Relaxed structures: KNbO3/La0.5Y0.5ScO3 on Ba0.5Sr0.5TiO3(001)

Each layer is strained to the substrate's lattice, and an alloy is one ordered cell. In a superlattice, the layers' middles were held while the interfaces relaxed.

Bulk La0.5Y0.5ScO3, strained in its (001) plane, started from a⁻a⁻c⁺ tilts (La0.5Y0.5ScO3), relaxed in r2SCAN:
{"group": "P2_1/m", "cell": {"a": 5.586, "b": 8.104, "c": 5.586, "beta": 90.0}, "sites": [["La", "2e", 0.49, 0.25, 0.0454], ["O", "2e", 0.0966, 0.75, 0.0541], ["O", "2e", 0.3751, 0.75, 0.526], ["O", "4f", 0.196, 0.0658, 0.3051], ["O", "4f", 0.2981, 0.0547, 0.7978], ["Sc", "2a", 0, 0, 0], ["Sc", "2d", 0.5, 0, 0.5], ["Y", "2e", 0.0181, 0.25, 0.5502]]}

Bulk La0.5Y0.5ScO3, strained in its (001) plane, started from a⁻a⁻c⁻ tilts (La0.5Y0.5ScO3), relaxed in r2SCAN:
{"group": "Pmma", "cell": {"a": 8.175, "b": 5.586, "c": 5.586}, "sites": [["La", "2e", 0.25, 0, 0.5162], ["O", "2e", 0.25, 0, 0.1052], ["O", "2f", 0.25, 0.5, 0.3665], ["O", "8l", 0.0702, 0.2553, 0.754], ["Sc", "2a", 0, 0, 0], ["Sc", "2d", 0, 0.5, 0.5], ["Y", "2f", 0.25, 0.5, 0.9669]]}

A superlattice of the two layers (11 K, 7 La, 11 Nb, 72 O, 13 Sc and 6 Y atoms), relaxed in r2SCAN:
120
Lattice="5.586 0 0 0 5.586 0 0 0 48.4167" pbc="T T T"
Nb 5.519 0.01 0.032
O 3.961 1.076 0.027
O 4.511 3.939 0.031
O 0.144 0.015 1.942
K 0.023 2.761 2.041
O 2.699 2.787 2.071
K 2.818 5.54 2.054
O 4.185 1.373 3.983
Nb 2.869 2.769 3.964
O 4.18 4.201 3.98
O 1.375 1.384 4.061
O 1.368 4.177 4.053
Nb 0.084 5.564 4.072
K 0.015 2.784 6.035
O 2.805 2.791 6.046
K 2.815 5.577 6.033
O 5.569 5.579 6.018
Nb 0 0 8.028
O 1.396 1.397 8.027
O 4.189 1.396 8.029
Nb 2.793 2.793 8.028
O 1.397 4.19 8.027
O 4.19 4.189 8.029
O 0.001 0 10.035
K 2.793 0 10.035
K 0 2.793 10.035
O 2.792 2.793 10.035
Nb 0 0 12.042
O 1.396 1.397 12.043
O 4.189 1.396 12.042
Nb 2.793 2.793 12.042
O 1.397 4.19 12.043
O 4.19 4.189 12.042
K 2.793 0 14.049
O 5.585 0 14.049
K 0 2.793 14.049
O 2.794 2.793 14.049
O 1.382 1.43 16.026
O 1.401 4.223 16.03
Nb 0.002 5.513 16.049
O 4.196 1.435 16.076
Nb 2.784 2.719 16.05
O 4.176 4.227 16.075
K 2.781 0.005 18.021
K 5.584 2.788 18.03
O 0.066 0.013 18.056
O 2.706 2.799 18.051
O 4.276 4.11 19.93
O 4.088 1.299 19.959
Nb 5.544 0.091 20.07
Nb 2.815 2.907 20.07
O 1.369 1.415 20.222
O 1.504 4.304 20.237
O 3.031 2.733 21.971
O 5.26 5.544 21.993
La 2.748 0.22 22.209
K 0.036 2.885 22.155
O 1.334 1.485 23.776
O 1.822 4.497 23.812
Sc 2.786 2.769 24.192
Sc 0.082 5.516 24.172
O 4.029 1.129 24.45
O 4.515 3.872 24.699
La 2.877 5.356 26.107
O 0.54 0.262 26.18
Y 5.511 2.491 26.174
O 2.121 2.928 26.171
O 3.944 1.141 27.704
O 4.506 3.875 27.658
Sc 2.812 2.8 28.179
Sc 0.009 5.577 28.179
O 1.669 4.447 28.631
O 1.107 1.701 28.696
La 2.741 0.254 30.191
O 3.5 2.641 30.195
Y 0.109 3.075 30.182
O 5.044 5.284 30.197
O 1.095 1.704 31.675
O 1.665 4.456 31.764
Sc 0 0 32.208
Sc 2.793 2.793 32.208
O 3.921 1.13 32.652
O 4.491 3.882 32.741
O 0.54 0.302 34.234
Y 5.485 2.513 34.234
O 2.096 2.938 34.234
La 2.849 5.333 34.234
O 4.491 3.882 35.727
O 3.921 1.13 35.817
Sc 0 0 36.26
Sc 2.793 2.793 36.26
O 1.665 4.456 36.704
O 1.095 1.704 36.794
La 2.737 0.253 38.286
O 3.49 2.648 38.286
Y 0.101 3.073 38.286
O 5.046 5.284 38.286
O 1.094 1.706 39.769
O 1.658 4.461 39.866
Sc 5.579 0.009 40.299
Sc 2.788 2.797 40.299
O 3.919 1.141 40.751
O 4.48 3.894 40.845
O 0.528 0.322 42.318
Y 5.47 2.526 42.329
O 2.081 2.939 42.312
La 2.836 5.335 42.322
O 4.491 3.878 43.848
O 3.887 1.123 43.923
Sc 0.001 0.017 44.32
Sc 2.748 2.796 44.328
O 1.683 4.503 44.718
O 1.052 1.737 44.883
La 2.74 0.233 46.339
O 3.387 2.687 46.328
O 5.122 5.35 46.345
Y 0.008 3.081 46.388
O 1.115 1.56 47.902
O 1.525 4.381 47.936
Sc 2.818 2.827 48.383
